Relaxed point defects in W2TeSe3 (P63/mmc)

Each is one defect in a periodic cell, named by the atoms that it adds and removes. Nearby atoms may have rearranged, and its site needn't be the most stable one. Unless it was free, the lattice is the bulk crystal's, which may come from another functional.

Se in place of one W atom (Se37Te12W23, charge -4), relaxed in r2SCAN+rVV10:
72
Lattice="10.0692 5.8134 0 0 11.6269 0 0 0 13.5398" pbc="T T T"
Te 6.704 3.87 1.559
Te 3.341 9.678 1.553
Te 10.056 9.673 1.556
Se 3.349 3.867 1.726
Se 1.661 6.782 1.724
Se 5.034 6.779 1.703
Se 8.369 6.78 1.72
Se 6.709 9.674 1.721
Se 1.678 12.592 1.71
Se 5.014 12.596 1.736
Se 8.39 12.595 1.696
Se 10.067 15.489 1.738
W 3.323 1.936 3.39
W 1.728 4.878 3.385
W 4.969 4.888 3.387
W 8.427 4.881 3.388
W 3.362 7.673 3.383
W 6.692 7.739 3.384
W 10.066 7.651 3.387
W 1.627 10.709 3.392
W 5.08 10.662 3.38
W 8.324 10.717 3.383
W 6.735 13.481 3.383
W 10.044 13.537 3.388
Se 3.35 3.869 5.046
Se 1.67 6.781 5.047
Se 6.709 9.673 5.047
Se 5.021 12.59 5.033
Se 10.067 15.484 5.042
Se 5.04 6.785 5.068
Se 8.37 6.783 5.053
Se 1.678 12.593 5.07
Se 8.391 12.593 5.076
Te 3.352 9.674 5.219
Te 10.057 9.676 5.212
Te 6.707 15.491 5.212
Te 3.293 1.946 8.384
Se 1.91 4.87 8.436
Te 0.004 7.702 8.358
Te 6.787 7.768 8.368
Se 4.957 10.693 8.447
Se 8.144 10.719 8.38
Se 0.007 1.849 8.507
Se 5.145 4.884 8.465
Se 3.417 7.768 8.471
Se 1.695 10.581 8.467
Se 6.658 13.606 8.464
Se 8.413 16.409 8.453
W 8.475 6.632 10.149
W 3.526 3.996 10.158
W 1.875 6.75 10.163
W 5.036 6.776 10.157
W 0.014 9.729 10.152
W 3.379 9.682 10.155
W 6.549 9.8 10.16
Se 10.012 10.658 10.162
W 1.592 12.436 10.156
W 5.065 12.567 10.156
W 8.181 12.582 10.155
W 6.76 15.5 10.153
Se 0.004 1.845 11.807
Se 5.154 4.881 11.846
Se 3.429 7.771 11.843
Se 1.697 10.578 11.838
Se 6.659 13.606 11.846
Se 8.419 16.41 11.848
Te 3.291 1.944 11.93
Se 1.927 4.878 11.898
Te 6.794 7.765 11.94
Se 4.958 10.693 11.867
Se 8.152 10.716 11.929
Te 0.003 7.708 11.955

W in place of one Se atom (Se35Te12W25, charge -4), relaxed in r2SCAN+rVV10:
72
Lattice="10.0692 5.8134 0 0 11.6269 0 0 0 13.5398" pbc="T T T"
Te 6.63 3.855 1.472
Te 0.054 3.806 1.568
Te 3.293 9.687 1.574
Se 1.577 12.519 1.63
Se 8.42 12.572 1.565
Se 1.707 6.749 1.689
Se 8.323 6.794 1.724
Se 5.027 6.861 1.656
Se 6.683 9.701 1.69
Se 4.934 12.655 1.733
Se 10.014 15.473 1.714
W 3.826 3.542 2.038
W 1.897 4.8 3.262
W 8.296 10.774 3.326
W 6.828 13.412 3.319
W 9.988 13.501 3.333
W 8.359 4.863 3.356
W 5.01 5.095 3.433
W 10.068 7.539 3.387
W 3.393 7.679 3.376
W 6.65 7.776 3.381
W 1.544 10.712 3.392
W 5.047 10.689 3.365
W 3.06 13.351 3.485
Se 3.397 3.809 5.031
Se 1.665 6.74 4.975
Se 8.314 6.766 5.026
Se 6.704 9.719 5.015
Se 5.016 12.608 4.996
Se 9.993 15.441 4.994
Te 0.027 3.859 5.089
Se 8.408 12.573 5.08
Se 5.021 6.921 5.187
Te 3.315 9.688 5.186
Te 6.678 15.441 5.168
Se 1.483 12.476 5.255
Te 3.369 1.966 8.322
Te 0.013 7.773 8.327
Te 6.729 7.783 8.343
Se 0.015 1.97 8.501
Se 1.687 4.861 8.481
Se 5.052 4.853 8.5
Se 8.393 4.859 8.49
Se 3.369 7.786 8.495
Se 1.7 10.682 8.526
Se 5.037 10.689 8.503
Se 8.425 10.683 8.506
Se 6.719 13.59 8.507
W 1.645 0.984 10.171
W 0.036 3.898 10.165
W 6.735 3.89 10.167
W 3.359 3.957 10.163
W 1.757 6.761 10.158
W 4.98 6.768 10.158
W 8.468 6.757 10.161
W 3.385 9.708 10.172
W 6.725 9.798 10.166
W 5.095 12.595 10.177
W 8.349 12.594 10.168
W 10.065 15.589 10.168
Se 0.009 1.966 11.83
Se 1.691 4.868 11.843
Se 5.047 4.856 11.828
Se 8.393 4.863 11.838
Se 3.368 7.775 11.829
Se 1.702 10.679 11.816
Se 5.043 10.683 11.838
Se 8.427 10.678 11.824
Se 6.731 13.594 11.845
Te 3.377 1.989 12.042
Te 0.023 7.769 11.997
Te 6.729 7.774 11.979

W in place of one Te atom (Se36Te11W25, charge -1, atomic moments summing to 0.8 μB), relaxed in r2SCAN+rVV10:
72
Lattice="10.0692 5.8134 0 0 11.6269 0 0 0 13.5398" pbc="T T T"
Te 3.334 9.686 1.505
Te 6.736 15.489 1.499
Se 1.661 6.699 1.65
Se 0.002 9.72 1.636
Se 1.67 1.106 1.682
Se 3.406 3.848 1.695
Se 5.043 6.757 1.698
Se 8.395 6.913 1.683
Se 6.649 9.66 1.686
Se 8.415 12.497 1.656
Se 5.024 12.579 1.706
W 0.002 4.583 2.109
W -0.001 2.07 3.294
W 8.454 4.903 3.304
W 3.346 7.671 3.341
W 0.006 7.771 3.288
W 1.607 10.727 3.304
W 6.727 13.483 3.343
W 3.399 1.962 3.374
W 5.034 4.843 3.363
W 6.652 7.782 3.366
W 5.038 10.661 3.367
W 1.98 4.845 3.492
W 8.093 10.614 3.48
Se 8.416 6.838 4.947
Se 1.636 1.028 4.955
Se 1.658 6.838 5.018
Se 5.017 6.764 5.013
Se 0.002 9.705 4.95
Se 5.052 12.581 5.014
Se 8.417 12.622 5.001
Se 3.515 3.794 5.159
Te 0.004 3.97 5.198
Se 6.548 9.596 5.159
Te 3.286 9.693 5.162
Te 6.787 15.498 5.163
Te 0.005 7.723 8.337
Te 6.722 7.714 8.332
Te 3.36 13.528 8.329
Se 0.004 1.914 8.508
Se 1.68 4.815 8.507
Se 5.05 4.81 8.514
Se 3.359 7.728 8.515
Se 1.686 10.626 8.52
Se 5.031 10.623 8.512
Se 8.4 10.626 8.51
Se 6.72 13.541 8.513
Se 8.395 16.443 8.519
W 0.01 3.845 10.161
W 3.357 3.895 10.164
W 1.729 6.719 10.173
W 4.998 6.729 10.169
W 8.446 6.731 10.175
W 0.004 9.711 10.177
W 3.363 9.659 10.172
W 6.719 9.708 10.167
W 1.637 12.546 10.172
W 5.087 12.539 10.166
W 8.352 12.537 10.173
W 6.724 15.47 10.172
Se 0.006 1.926 11.832
Se 1.672 4.803 11.83
Se 5.043 4.81 11.82
Se 3.362 7.724 11.825
Se 1.689 10.63 11.826
Se 5.037 10.627 11.823
Se 8.411 10.616 11.828
Se 6.715 13.538 11.825
Se 8.392 16.444 11.829
Te 0.005 7.716 12.008
Te 6.717 7.724 12.008
Te 3.364 13.538 12.002
